Relaxed point defects in WCaN2 (P-6m2)

Each is one defect in a periodic cell, named by the atoms that it adds and removes. Nearby atoms may have rearranged, and its site needn't be the most stable one. Unless it was free, the lattice is the bulk crystal's, which may come from another functional.

One N vacancy (Ca16N31W16, charge -3), loosely relaxed in r2SCAN:
63
Lattice="1.4999 7.794 -5.7399 1.4999 7.794 5.7399 7.4997 -2.598 -5.7399" pbc="T T T"
Ca 7.506 6.063 -8.676
N 7.499 4.343 -7.004
N 6.012 6.917 -7.004
N 9.002 6.927 -7.038
N 7.51 9.512 -7.011
W 8.991 5.205 -5.752
W 7.504 7.779 -5.752
W 6.008 10.376 -5.756
W 5.953 0.024 -5.693
W 7.497 2.606 -5.741
W 6.002 5.196 -5.747
W 1.499 7.739 -5.693
W 4.508 7.783 -5.74
W 8.987 10.368 -5.749
N 5.975 1.777 -4.484
N 4.496 4.326 -4.492
N 7.501 4.345 -4.479
N 3.029 6.881 -4.485
N 6.016 6.919 -4.479
N 9.003 6.928 -4.475
N 4.541 9.519 -4.484
N 7.506 9.504 -4.481
N 8.975 12.078 -4.487
Ca 4.527 0.848 -2.912
Ca 7.499 0.874 -2.92
Ca 5.992 3.467 -2.873
Ca 4.502 6.049 -2.873
Ca 1.502 6.092 -2.912
Ca 3.006 8.651 -2.922
Ca 6.011 8.651 -2.854
Ca 4.486 11.248 -2.905
Ca 7.501 11.253 -2.88
Ca 2.993 3.458 -2.846
Ca 7.519 6.071 -2.802
Ca 9.006 8.656 -2.815
N 3.036 1.698 -1.268
N 4.496 4.326 -1.262
N 7.46 4.313 -1.263
N 1.491 4.375 -1.268
N 2.996 6.941 -1.271
N 5.966 6.9 -1.262
N 4.488 9.523 -1.266
N 7.511 9.563 -1.263
N 2.994 12.113 -1.265
N 5.998 12.121 -1.272
N 4.54 14.711 -1.263
N 9.004 6.929 -1.16
W 1.535 2.617 0.043
W 2.993 5.21 -0.015
W 5.988 5.188 -0.002
W 4.474 7.794 -0.009
W 2.99 10.385 -0.011
W 5.988 10.402 -0.014
W 4.504 12.972 -0.014
N 4.492 4.324 1.248
N 1.517 4.368 1.256
N 2.986 6.942 1.259
N 5.951 6.928 1.253
N 4.484 9.53 1.257
N 2.997 12.106 1.257
Ca 1.501 6.073 2.886
Ca 4.5 6.062 2.859
Ca 3.001 8.664 2.925

One N vacancy (Ca16N31W16, charge -1, atomic moments summing to 1.7 μB), loosely relaxed in r2SCAN:
63
Lattice="1.4999 7.794 -5.7399 1.4999 7.794 5.7399 7.4997 -2.598 -5.7399" pbc="T T T"
Ca 7.486 6.052 -8.623
N 7.496 4.332 -7
N 6.001 6.921 -6.999
N 8.997 6.925 -7.037
N 7.503 9.518 -7.007
W 8.993 5.196 -5.752
W 7.498 7.786 -5.752
W 7.495 2.598 -5.737
W 5.995 5.192 -5.742
W 4.499 7.787 -5.736
W 8.993 10.377 -5.747
N 5.985 1.747 -4.485
N 4.496 4.326 -4.491
N 7.501 4.339 -4.483
N 3.007 6.905 -4.485
N 6.01 6.921 -4.483
N 9 6.926 -4.495
N 4.52 9.525 -4.487
N 7.506 9.512 -4.488
N 8.991 12.102 -4.486
Ca 4.509 0.86 -2.893
Ca 7.502 0.886 -2.88
Ca 2.999 3.461 -2.861
Ca 5.998 3.47 -2.875
Ca 1.502 6.07 -2.893
Ca 4.507 6.054 -2.874
Ca 3.02 8.648 -2.881
Ca 6.015 8.655 -2.87
Ca 4.498 11.254 -2.893
Ca 7.501 11.252 -2.877
Ca 7.516 6.069 -2.829
Ca 9.007 8.651 -2.835
N 3.017 1.711 -1.262
N 4.499 4.328 -1.258
N 7.479 4.322 -1.259
N 1.492 4.352 -1.262
N 2.996 6.932 -1.267
N 5.984 6.912 -1.259
N 4.495 9.522 -1.267
N 7.507 9.543 -1.26
N 2.996 12.119 -1.267
N 5.999 12.121 -1.264
N 4.52 14.717 -1.26
N 9.002 6.927 -1.188
W 1.528 2.612 0.018
W 4.505 2.589 -0.01
W 2.996 5.202 -0.009
W 5.995 5.192 0.004
W 4.484 7.793 -0.007
W 7.466 7.806 0.021
W 2.993 10.386 -0.014
W 5.99 10.393 -0.011
W 4.497 12.978 -0.011
W 2.995 15.55 0.022
N 4.499 4.328 1.25
N 2.996 12.109 1.25
N 1.511 4.345 1.253
N 2.992 6.938 1.252
N 5.979 6.929 1.254
N 4.487 9.528 1.25
Ca 1.505 6.074 2.87
Ca 4.498 6.063 2.863
Ca 2.998 8.667 2.905

One N vacancy (Ca16N31W16, charge -2, atomic moments summing to 0.8 μB), loosely relaxed in r2SCAN:
63
Lattice="1.4999 7.794 -5.7399 1.4999 7.794 5.7399 7.4997 -2.598 -5.7399" pbc="T T T"
W 8.97 5.173 -11.435
Ca 7.481 6.052 -8.619
N 7.494 4.333 -6.999
N 6.002 6.919 -6.998
N 8.998 6.926 -7.038
N 7.516 9.513 -7.013
W 8.99 5.201 -5.752
W 7.502 7.781 -5.752
W 6.018 10.377 -5.756
W 7.501 2.598 -5.74
W 5.995 5.192 -5.741
W 4.506 7.793 -5.739
W 8.993 10.374 -5.747
N 5.983 1.745 -4.487
N 4.492 4.324 -4.491
N 7.5 4.34 -4.482
N 3.006 6.908 -4.484
N 6.012 6.92 -4.481
N 9.003 6.929 -4.484
N 4.544 9.524 -4.49
N 7.511 9.507 -4.485
N 8.976 12.095 -4.478
Ca 4.518 0.85 -2.901
Ca 7.51 0.87 -2.918
Ca 2.996 3.459 -2.85
Ca 5.996 3.463 -2.873
Ca 1.499 6.08 -2.897
Ca 4.501 6.054 -2.875
Ca 3.015 8.664 -2.909
Ca 6.015 8.653 -2.864
Ca 4.49 11.249 -2.905
Ca 7.495 11.248 -2.875
Ca 7.519 6.07 -2.819
Ca 9.009 8.655 -2.824
N 3.041 1.7 -1.271
N 4.502 4.329 -1.264
N 7.478 4.32 -1.259
N 1.493 4.376 -1.27
N 2.996 6.942 -1.273
N 5.976 6.909 -1.26
N 4.492 9.523 -1.265
N 7.511 9.546 -1.258
N 2.995 12.117 -1.265
N 5.993 12.119 -1.263
N 4.519 14.721 -1.256
N 9.009 6.933 -1.178
W 1.559 2.62 0.009
W 2.997 5.213 -0.016
W 5.985 5.189 0.002
W 4.476 7.793 -0.007
W 7.453 7.775 0.039
W 2.992 10.386 -0.013
W 5.991 10.39 -0.01
W 4.494 12.983 -0.009
N 4.494 4.325 1.248
N 1.523 4.36 1.248
N 2.988 6.943 1.256
N 5.956 6.918 1.261
N 4.486 9.528 1.253
N 2.997 12.109 1.253
Ca 1.502 6.072 2.874
Ca 4.489 6.06 2.865
Ca 3.001 8.666 2.914

One W vacancy (Ca16N32W15, charge -3, atomic moments summing to 0.9 μB), loosely relaxed in r2SCAN:
63
Lattice="1.4999 7.794 -5.7399 1.4999 7.794 5.7399 7.4997 -2.598 -5.7399" pbc="T T T"
Ca 7.555 6.045 -8.771
N 7.523 4.346 -7.019
N 6.055 6.893 -7.009
N 9.011 6.927 -7.008
N 7.447 9.495 -6.997
W 6.036 0.041 -5.744
W 7.503 2.643 -5.745
W 3.053 5.21 -5.744
W 6.038 5.18 -5.745
W 4.519 7.706 -5.746
W 7.508 7.771 -5.744
W 8.931 10.409 -5.744
N 7.513 -0.673 -4.467
N 5.989 1.761 -4.492
N 4.517 4.309 -4.492
N 7.523 4.346 -4.47
N 3.173 6.847 -4.467
N 6.054 6.893 -4.479
N 9.012 6.927 -4.481
N 4.457 9.503 -4.502
N 7.446 9.495 -4.491
N 8.855 12.042 -4.483
Ca 1.511 6.121 -3.031
Ca 2.97 8.644 -3.007
Ca 4.486 0.843 -2.876
Ca 5.963 3.444 -2.876
Ca 2.972 3.466 -2.876
Ca 5.985 8.636 -2.872
Ca 8.997 8.727 -2.904
Ca 7.461 11.237 -2.873
Ca 4.471 11.259 -2.872
Ca 6.055 13.823 -2.904
Ca 7.496 0.931 -2.844
Ca 4.553 6.029 -2.843
Ca 7.555 6.047 -2.717
N 7.355 4.248 -1.264
N 4.445 4.303 -1.258
N 1.495 4.397 -1.269
N 3.003 6.942 -1.268
N 9.014 7.119 -1.282
N 4.489 9.521 -1.269
N 7.489 9.555 -1.257
N 6.017 12.103 -1.257
N 4.671 14.643 -1.282
N 2.956 1.709 -1.247
N 6.02 6.926 -1.243
N 3.007 12.145 -1.243
W 4.437 2.564 -0.005
W 1.432 2.661 -0.006
W 5.978 5.13 -0.004
W 2.982 5.218 -0.004
W 1.513 7.804 -0.005
W 4.51 7.795 -0.004
W 3.004 10.403 -0.004
W 5.998 10.393 -0.005
N 4.444 4.302 1.249
N 6.021 6.927 1.234
N 3.009 12.146 1.235
N 1.495 4.397 1.261
N 3.003 6.942 1.259
N 4.49 9.522 1.26
Ca 1.513 6.12 3.023
Ca 2.971 8.645 2.996

One interstitial N atom (Ca16N33W16, charge +1), loosely relaxed in r2SCAN:
65
Lattice="1.4999 7.794 -5.7399 1.4999 7.794 5.7399 7.4997 -2.598 -5.7399" pbc="T T T"
N 8.646 6.37 -10.148
Ca 7.365 6.011 -8.427
Ca 8.977 8.802 -8.437
N 7.491 4.3 -6.972
N 5.954 6.938 -6.956
N 8.982 6.936 -7
N 7.462 9.527 -6.966
W 5.979 -0.009 -5.686
W 7.508 2.623 -5.746
W 5.986 5.185 -5.725
W 4.494 7.791 -5.737
W 7.486 7.785 -5.721
W 6.021 10.389 -5.745
W 8.985 10.361 -5.742
N 5.984 1.745 -4.48
N 4.498 4.321 -4.491
N 7.503 4.33 -4.488
N 3.004 6.888 -4.516
N 5.994 6.922 -4.471
N 9 6.924 -4.488
N 4.535 9.543 -4.515
N 7.501 9.507 -4.477
N 8.962 12.047 -4.528
N 7.813 -0.259 -4.422
Ca 4.509 0.855 -2.885
Ca 3.015 3.474 -2.906
Ca 5.984 3.473 -2.892
Ca 1.496 6.093 -2.911
Ca 4.5 6.071 -2.877
Ca 7.511 6.065 -2.852
Ca 9.013 8.649 -2.86
Ca 2.988 8.684 -2.876
Ca 6.006 8.653 -2.856
Ca 7.496 11.225 -2.883
Ca 4.491 11.259 -2.896
N 3.038 1.726 -1.284
N 4.511 4.336 -1.268
N 7.48 4.286 -1.291
N 1.518 4.378 -1.29
N 3.005 6.958 -1.278
N 4.504 9.527 -1.266
N 6.008 12.103 -1.263
N 4.527 14.684 -1.288
N 6.01 6.918 -1.248
N 9.013 6.916 -1.198
N 7.525 9.505 -1.238
N 3.03 12.123 -1.247
W 1.632 2.67 -0.08
W 3.001 15.435 -0.071
W 3.016 5.239 -0.032
W 5.977 5.17 -0.016
W 1.502 7.801 -0.006
W 4.503 7.798 -0.013
W 3.001 10.386 -0.005
W 6.001 10.384 -0.006
W 4.515 12.957 -0.013
N 4.507 4.334 1.238
N 1.561 4.409 1.199
N 3.012 6.948 1.233
N 4.501 9.521 1.241
N 3.006 12.11 1.249
N 5.978 6.92 1.251
Ca 1.522 6.069 2.827
Ca 4.493 6.051 2.852
Ca 3.007 8.664 2.859

One interstitial N atom (Ca16N33W16, charge +3), loosely relaxed in r2SCAN:
65
Lattice="1.4999 7.794 -5.7399 1.4999 7.794 5.7399 7.4997 -2.598 -5.7399" pbc="T T T"
Ca 7.524 6.057 -8.632
Ca 8.981 8.678 -8.57
N 7.501 4.33 -6.997
N 6.061 6.822 -7.023
N 9.004 6.929 -6.988
N 7.495 9.538 -6.986
W 7.438 2.665 -5.74
W 6.029 5.107 -5.74
W 8.998 5.196 -5.739
W 4.715 7.48 -5.74
W 7.528 7.774 -5.74
W 9.016 10.394 -5.739
N 4.473 9.517 -4.571
N 7.474 -0.821 -4.489
N 5.969 1.747 -4.48
N 4.497 4.297 -4.481
N 7.501 4.33 -4.483
N 6.061 6.822 -4.457
N 3.026 6.885 -4.488
N 9.004 6.93 -4.491
N 7.496 9.539 -4.494
N 9.025 12.139 -4.5
Ca 4.506 0.851 -2.91
Ca 2.989 3.479 -2.91
Ca 6.013 3.472 -2.861
Ca 1.509 6.085 -2.892
Ca 8.981 8.679 -2.909
Ca 7.514 11.267 -2.877
Ca 4.506 6.037 -2.829
Ca 7.523 6.057 -2.847
Ca 2.979 8.649 -2.823
Ca 6.007 8.645 -2.828
Ca 4.49 11.273 -2.828
N 1.439 4.438 -1.284
N 8.973 6.974 -1.25
N 4.49 9.521 -1.263
N 7.468 9.541 -1.259
N 5.997 12.09 -1.258
N 4.527 14.677 -1.251
N 2.971 1.725 -1.168
N 4.507 4.322 -1.245
N 7.526 4.346 -1.239
N 3.003 6.934 -1.248
N 6.003 6.935 -1.249
N 3.007 12.124 -1.249
W 0.006 0.005 -0.001
N 2.174 1.255 -0.004
W 4.56 2.635 -0.001
W 1.337 2.942 -0.001
W 2.995 5.233 0
W 6.009 5.21 0.001
W 4.499 7.796 0
W 7.471 7.825 0
W 3 10.391 0
W 5.98 10.381 0.001
W 4.511 12.951 0.001
N 4.508 4.322 1.246
N 3.003 6.933 1.249
N 3.007 12.124 1.25
N 1.44 4.437 1.284
N 6.003 6.935 1.25
N 4.489 9.521 1.263
Ca 4.507 6.037 2.83
Ca 2.978 8.649 2.822
Ca 1.508 6.085 2.893

One interstitial N atom (Ca16N33W16, charge -3), loosely relaxed in r2SCAN:
65
Lattice="1.4999 7.794 -5.7399 1.4999 7.794 5.7399 7.4997 -2.598 -5.7399" pbc="T T T"
Ca 7.437 6.123 -8.599
N 7.505 4.333 -6.994
N 5.993 6.939 -6.999
N 9.006 6.933 -6.984
N 7.485 9.502 -7.024
W 4.541 7.771 -5.752
W 8.956 10.356 -5.764
W 4.512 2.605 -5.745
W 7.497 2.617 -5.74
W 6.02 5.184 -5.745
W 7.505 7.777 -5.744
W 1.494 7.762 -5.522
N 8.741 11.993 -4.562
N 7.481 -0.57 -4.529
N 5.996 1.768 -4.487
N 4.53 4.311 -4.488
N 7.51 4.336 -4.472
N 3.261 6.775 -4.547
N 6.038 6.917 -4.482
N 9.007 6.925 -4.47
N 4.522 9.536 -4.497
N 7.488 9.505 -4.495
N 1.51 7.763 -3.7
Ca 4.5 0.871 -2.885
Ca 7.507 0.895 -2.861
Ca 3.004 3.457 -2.885
Ca 6.014 3.473 -2.853
Ca 4.529 6.054 -2.868
Ca 9.002 8.649 -2.857
Ca 6.012 8.66 -2.896
Ca 4.506 11.267 -2.892
Ca 7.498 11.257 -2.869
Ca 5.999 13.861 -2.863
Ca 1.514 5.957 -2.813
Ca 7.519 6.061 -2.82
Ca 3.08 8.709 -2.826
N 3.021 1.743 -1.281
N 4.464 4.329 -1.287
N 7.499 4.332 -1.267
N 8.998 6.916 -1.252
N 5.972 6.956 -1.272
N 7.497 9.545 -1.28
N 3.01 12.094 -1.266
N 6.017 12.111 -1.283
N 4.5 14.722 -1.258
N 1.5 4.295 -1.245
N 3.007 6.927 -1.243
N 4.537 9.549 -1.24
W 1.493 2.626 0.001
W 4.484 2.59 -0.024
W 2.981 5.202 0
W 5.933 5.181 -0.032
W 1.503 7.795 0.002
W 4.488 7.803 -0.003
W 7.482 7.843 -0.02
W 3.002 10.381 0
W 4.542 12.953 -0.021
N 4.47 4.329 1.245
N 5.967 6.945 1.235
N 2.998 12.095 1.241
N 1.505 4.362 1.264
N 3.001 6.935 1.27
N 4.503 9.528 1.262
Ca 1.509 6.076 2.917
Ca 2.999 8.658 2.92

One interstitial N atom (Ca16N33W16, charge +2, atomic moments summing to 0.9 μB), loosely relaxed in r2SCAN:
65
Lattice="1.4999 7.794 -5.7399 1.4999 7.794 5.7399 7.4997 -2.598 -5.7399" pbc="T T T"
Ca 7.527 6.055 -8.634
N 7.503 4.333 -7.004
N 6.084 6.812 -7.022
N 9.013 6.929 -6.995
N 7.499 9.532 -6.987
W 7.443 2.676 -5.74
W 6.038 5.11 -5.74
W 4.706 7.466 -5.74
W 7.538 7.761 -5.74
W 9.011 10.388 -5.74
N 4.48 9.519 -4.573
N 7.467 -0.824 -4.49
N 5.966 1.749 -4.479
N 4.497 4.293 -4.479
N 7.503 4.333 -4.475
N 6.084 6.814 -4.457
N 3.019 6.879 -4.49
N 9.013 6.929 -4.485
N 7.5 9.533 -4.493
N 9.01 12.131 -4.503
Ca 4.506 0.846 -2.892
Ca 2.985 3.481 -2.892
Ca 6.01 3.47 -2.864
Ca 1.507 6.089 -2.895
Ca 8.987 8.679 -2.892
Ca 7.511 11.265 -2.875
Ca 7.487 0.885 -2.848
Ca 4.51 6.042 -2.847
Ca 7.526 6.054 -2.844
Ca 6.007 8.64 -2.845
Ca 2.982 8.65 -2.839
Ca 4.486 11.275 -2.844
N 1.441 4.462 -1.282
N 3.007 6.941 -1.255
N 5.998 6.938 -1.25
N 4.491 9.521 -1.269
N 7.465 9.542 -1.26
N 3.007 12.119 -1.25
N 5.996 12.087 -1.26
N 2.98 1.727 -1.167
N 4.504 4.328 -1.246
N 7.51 4.337 -1.237
N 8.966 6.972 -1.249
N 4.519 14.671 -1.25
N 2.176 1.256 -0.005
W 4.557 2.632 0
W 1.323 2.942 0
W 2.989 5.247 0
W 6.001 5.21 0
W 8.988 5.191 0.001
W 1.507 7.799 0
W 4.494 7.799 0.001
W 7.466 7.825 0.001
W 3.001 10.386 0
W 5.978 10.38 0.001
W 4.509 12.946 0.001
N 4.505 4.328 1.247
N 1.442 4.461 1.282
N 3.007 6.94 1.255
N 5.999 6.938 1.251
N 4.491 9.521 1.269
N 3.007 12.119 1.251
Ca 4.51 6.042 2.848
Ca 2.981 8.65 2.839
Ca 1.506 6.089 2.895

One interstitial N atom (Ca16N33W16, charge -2, atomic moments summing to 0.8 μB), relaxed in r2SCAN:
65
Lattice="1.4999 7.794 -5.7399 1.4999 7.794 5.7399 7.4997 -2.598 -5.7399" pbc="T T T"
Ca 7.432 6.121 -8.577
N 7.503 4.331 -6.991
N 5.989 6.94 -6.993
N 9.006 6.935 -6.982
N 7.483 9.501 -7.022
W 5.991 0.056 -5.761
W 3.048 5.16 -5.762
W 4.542 7.764 -5.75
W 8.952 10.358 -5.764
W 4.509 2.602 -5.742
W 7.498 2.616 -5.74
W 6.018 5.184 -5.743
W 7.503 7.78 -5.742
W 1.501 7.783 -5.524
N 3.248 6.779 -4.554
N 8.751 11.989 -4.566
N 7.487 -0.585 -4.547
N 5.996 1.76 -4.489
N 4.524 4.312 -4.49
N 7.51 4.335 -4.472
N 6.031 6.917 -4.482
N 9.005 6.926 -4.473
N 4.516 9.533 -4.497
N 7.485 9.507 -4.497
N 1.503 7.777 -3.703
Ca 4.497 0.869 -2.884
Ca 7.506 0.894 -2.858
Ca 3.002 3.457 -2.885
Ca 6.007 3.467 -2.865
Ca 4.528 6.052 -2.863
Ca 6.009 8.659 -2.889
Ca 9.002 8.659 -2.874
Ca 4.505 11.264 -2.887
Ca 7.494 11.253 -2.866
Ca 1.515 5.964 -2.814
Ca 7.517 6.062 -2.83
Ca 3.081 8.708 -2.813
N 3.003 1.733 -1.271
N 4.468 4.327 -1.284
N 7.486 4.323 -1.259
N 5.988 6.944 -1.265
N 7.496 9.545 -1.277
N 3.008 12.107 -1.263
N 6.016 12.109 -1.279
N 4.516 14.712 -1.253
N 1.504 4.304 -1.246
N 3.009 6.928 -1.242
N 9 6.943 -1.25
N 4.541 9.549 -1.238
W 1.493 2.641 -0.004
W 4.481 2.587 -0.022
W 2.988 5.203 -0.001
W 5.941 5.173 -0.028
W 1.502 7.795 0.004
W 4.494 7.799 -0.002
W 3.003 10.385 -0.001
N 4.474 4.325 1.243
N 5.976 6.938 1.235
N 2.998 12.101 1.238
N 1.505 4.359 1.262
N 3 6.932 1.267
N 4.503 9.526 1.262
Ca 1.509 6.074 2.908
Ca 4.503 6.062 2.865
Ca 3.001 8.659 2.906

One interstitial Ca atom (Ca17N32W16, charge +2), relaxed in r2SCAN:
65
Lattice="1.4999 7.794 -5.7399 1.4999 7.794 5.7399 7.4997 -2.598 -5.7399" pbc="T T T"
Ca 7.404 6.108 -8.613
N 7.516 4.378 -6.984
N 5.986 6.955 -6.978
N 8.9 7.01 -6.951
N 7.49 9.546 -6.979
W 4.485 7.812 -5.767
W 9.021 10.431 -5.756
W 7.522 2.637 -5.728
W 3.001 5.207 -5.748
W 5.994 5.21 -5.736
W 8.986 5.231 -5.735
W 7.483 7.832 -5.711
W 6.002 10.399 -5.71
N 7.408 -0.787 -4.528
N 5.991 1.753 -4.504
N 4.5 4.251 -4.528
N 7.503 4.361 -4.482
N 3.021 6.966 -4.47
N 5.959 6.965 -4.456
N 9 6.964 -4.477
N 4.49 9.511 -4.457
N 7.595 9.607 -4.506
N 9.017 12.171 -4.5
Ca 4.492 0.887 -2.872
Ca 7.47 0.979 -2.872
Ca 2.972 3.4 -2.873
Ca 6.061 3.417 -2.872
Ca 4.529 5.599 -2.856
Ca 1.521 6.098 -2.874
Ca 7.503 6.097 -2.872
Ca 4.482 7.813 -2.889
Ca 9.111 8.689 -2.871
Ca 2.579 8.944 -2.855
Ca 6.413 8.917 -2.867
Ca 4.51 11.278 -2.872
Ca 7.557 11.376 -2.871
N 7.503 4.361 -1.263
N 3.021 6.966 -1.278
N 5.958 6.962 -1.291
N 8.999 6.964 -1.265
N 4.486 9.511 -1.291
N 6.007 12.145 -1.265
N 3.006 12.15 -1.263
N 4.49 14.743 -1.25
N 2.994 1.746 -1.238
N 4.499 4.242 -1.212
N 1.527 4.359 -1.244
N 7.597 9.608 -1.235
W 1.486 2.626 0.004
W 3 5.207 0.004
W 5.995 5.21 -0.007
W 8.987 5.231 -0.008
W 4.485 7.812 0.017
W 7.485 7.831 -0.031
W 2.986 10.421 -0.008
W 6.002 10.4 -0.032
N 2.992 6.95 1.243
N 5.986 6.956 1.232
N 4.494 9.54 1.232
N 3.027 12.154 1.24
N 1.507 4.356 1.258
N 4.508 4.352 1.263
Ca 1.518 6.097 2.868
Ca 4.477 6.092 2.868
Ca 2.994 8.665 2.868

One interstitial W atom (Ca16N32W17, charge +2), loosely relaxed in r2SCAN:
65
Lattice="1.4999 7.794 -5.7399 1.4999 7.794 5.7399 7.4997 -2.598 -5.7399" pbc="T T T"
Ca 7.566 6.053 -8.632
Ca 9.021 8.624 -8.631
N 6.072 6.902 -7.058
N 7.512 4.338 -6.995
N 7.511 9.526 -7.019
N 8.871 7.004 -6.874
W 4.548 7.716 -5.914
W 7.488 2.606 -5.772
W 6 5.183 -5.772
W 8.995 10.388 -5.779
W 4.535 2.62 -5.712
W 8.953 5.17 -5.658
W 7.464 7.814 -5.73
N 7.391 -0.812 -4.655
N 2.991 6.809 -4.653
N 4.645 9.612 -4.648
N 9.014 12.133 -4.563
N 6.017 1.722 -4.508
N 7.461 4.309 -4.487
N 4.498 4.352 -4.508
N 5.962 6.93 -4.547
N 8.96 6.949 -4.451
N 7.495 9.561 -4.519
W 3.055 8.694 -4.107
Ca 4.525 0.863 -2.901
Ca 3.009 3.489 -2.902
Ca 5.977 3.451 -2.908
Ca 1.525 6.125 -2.892
Ca 4.48 6.099 -2.892
Ca 7.453 6.071 -2.914
Ca 5.977 8.673 -2.877
Ca 8.99 8.704 -2.911
Ca 4.499 11.234 -2.876
Ca 7.53 11.276 -2.891
Ca 2.999 8.66 -1.966
N 3.002 1.735 -1.353
N 8.957 6.951 -1.364
N 4.497 14.675 -1.363
N 4.504 4.342 -1.279
N 7.449 4.301 -1.331
N 1.512 4.408 -1.319
N 5.964 6.948 -1.263
N 7.484 9.546 -1.279
N 2.998 12.085 -1.262
N 6.009 12.103 -1.279
N 3.001 6.779 -1.134
N 4.627 9.601 -1.128
W 1.454 2.681 -0.174
W 8.919 5.151 -0.162
W 4.55 2.628 -0.06
W 7.448 7.819 -0.055
W 4.495 12.935 -0.054
W 2.998 5.157 0.01
W 5.993 5.196 -0.04
W 4.53 7.769 0.085
W 2.992 10.433 0.085
N 1.481 4.299 1.193
N 4.528 4.31 1.221
N 6.044 6.911 1.242
N 3.006 12.172 1.243
N 2.997 6.885 1.289
N 4.524 9.541 1.295
Ca 1.484 6.018 2.826
Ca 4.533 6.033 2.829
Ca 2.99 8.655 2.818

One interstitial W atom (Ca16N32W17, charge +1, atomic moments summing to 0.8 μB), loosely relaxed in r2SCAN:
65
Lattice="1.4999 7.794 -5.7399 1.4999 7.794 5.7399 7.4997 -2.598 -5.7399" pbc="T T T"
Ca 9.026 8.604 -8.651
Ca 7.56 6.043 -8.65
N 6.089 6.888 -7.078
N 7.503 4.333 -7.006
N 7.526 9.507 -7.035
N 8.878 6.991 -6.883
W 4.492 7.621 -5.963
W 7.474 2.61 -5.778
W 5.996 5.17 -5.778
W 8.993 10.382 -5.785
W 4.522 2.612 -5.711
W 8.949 5.168 -5.666
W 7.465 7.809 -5.729
N 7.399 -0.892 -4.619
N 2.927 6.856 -4.619
N 5.954 6.906 -4.569
N 8.997 12.124 -4.561
N 6.012 1.716 -4.503
N 7.456 4.306 -4.493
N 4.491 4.351 -4.503
N 7.53 9.555 -4.521
N 8.96 6.939 -4.448
N 4.879 9.747 -4.391
W 3.31 8.841 -4.233
Ca 4.519 0.867 -2.879
Ca 5.966 3.445 -2.905
Ca 3.009 3.482 -2.879
Ca 7.439 6.049 -2.921
Ca 1.514 6.124 -2.91
Ca 4.465 6.113 -2.911
Ca 8.998 8.702 -2.924
Ca 7.509 11.264 -2.91
Ca 6.064 8.635 -2.824
Ca 4.509 11.327 -2.823
Ca 2.984 8.651 -2.027
N 8.913 6.942 -1.372
N 4.468 14.641 -1.372
N 2.995 1.731 -1.296
N 7.436 4.295 -1.342
N 1.509 4.429 -1.338
N 4.495 4.364 -1.294
N 5.954 6.936 -1.26
N 7.485 9.549 -1.267
N 2.983 12.083 -1.259
N 6.011 12.102 -1.267
N 2.992 6.792 -1.142
N 4.604 9.588 -1.135
W 1.344 2.68 -0.223
W 4.575 2.643 -0.056
W 8.902 5.142 -0.148
W 2.994 5.161 0.011
W 5.987 5.198 -0.045
W 7.449 7.8 -0.048
W 4.478 12.946 -0.047
W 4.517 7.772 0.082
W 2.988 10.42 0.081
N 1.457 4.303 1.171
N 4.539 4.343 1.219
N 6.036 6.912 1.244
N 3.003 12.165 1.244
N 2.988 6.889 1.292
N 4.515 9.536 1.304
Ca 1.457 6.017 2.819
Ca 4.535 6.041 2.816
Ca 2.984 8.651 2.834

N in place of one Ca atom (Ca15N33W16, charge -3), loosely relaxed in r2SCAN:
64
Lattice="1.4999 7.794 -5.7399 1.4999 7.794 5.7399 7.4997 -2.598 -5.7399" pbc="T T T"
Ca 7.797 6.028 -8.598
Ca 9.075 8.523 -8.621
N 7.518 4.346 -6.979
N 6.039 6.913 -7.022
N 7.512 9.522 -7.012
N 8.982 6.969 -6.881
W 5.988 5.198 -5.755
W 4.479 7.789 -5.807
W 8.982 10.397 -5.758
W 4.5 2.609 -5.716
W 7.491 2.605 -5.746
W 8.961 5.255 -5.65
W 7.476 7.817 -5.712
N 2.996 6.869 -4.696
N 7.524 -0.867 -4.576
N 4.476 9.534 -4.58
N 6.032 1.723 -4.47
N 7.459 4.332 -4.462
N 4.487 4.354 -4.506
N 5.956 6.943 -4.503
N 7.449 9.549 -4.479
N 9.014 12.134 -4.514
N 8.966 6.983 -4.411
Ca 4.54 0.84 -2.866
Ca 2.992 3.509 -2.876
Ca 5.977 3.47 -2.878
Ca 1.568 6.147 -2.93
Ca 4.421 6.14 -2.929
Ca 7.447 6.099 -2.866
Ca 5.702 8.639 -2.85
Ca 8.964 8.724 -2.873
Ca 4.435 11.136 -2.886
Ca 7.516 11.268 -2.879
Ca 6.055 13.835 -2.893
N 3 7.699 -2.444
N 4.5 14.705 -1.371
N 3.007 1.749 -1.313
N 7.48 4.336 -1.289
N 1.496 4.373 -1.275
N 4.489 4.368 -1.273
N 8.983 6.95 -1.309
N 7.462 9.533 -1.268
N 2.98 12.096 -1.285
N 5.996 12.092 -1.295
N 5.962 6.95 -1.235
N 2.997 7.218 -1.158
N 4.499 9.557 -1.142
W 4.49 12.979 -0.085
W 1.492 2.599 -0.047
W 4.483 2.608 -0.033
W 2.993 5.207 -0.007
W 5.992 5.204 -0.006
W 7.501 7.798 -0.02
W 2.988 10.406 0.04
W 4.528 7.849 0.095
N 1.49 4.316 1.237
N 2.997 12.157 1.237
N 4.489 4.319 1.251
N 3.002 6.931 1.277
N 6.072 6.903 1.283
N 4.523 9.574 1.328
Ca 1.485 6.041 2.842
Ca 2.996 8.679 2.859
W 1.507 7.79 5.672
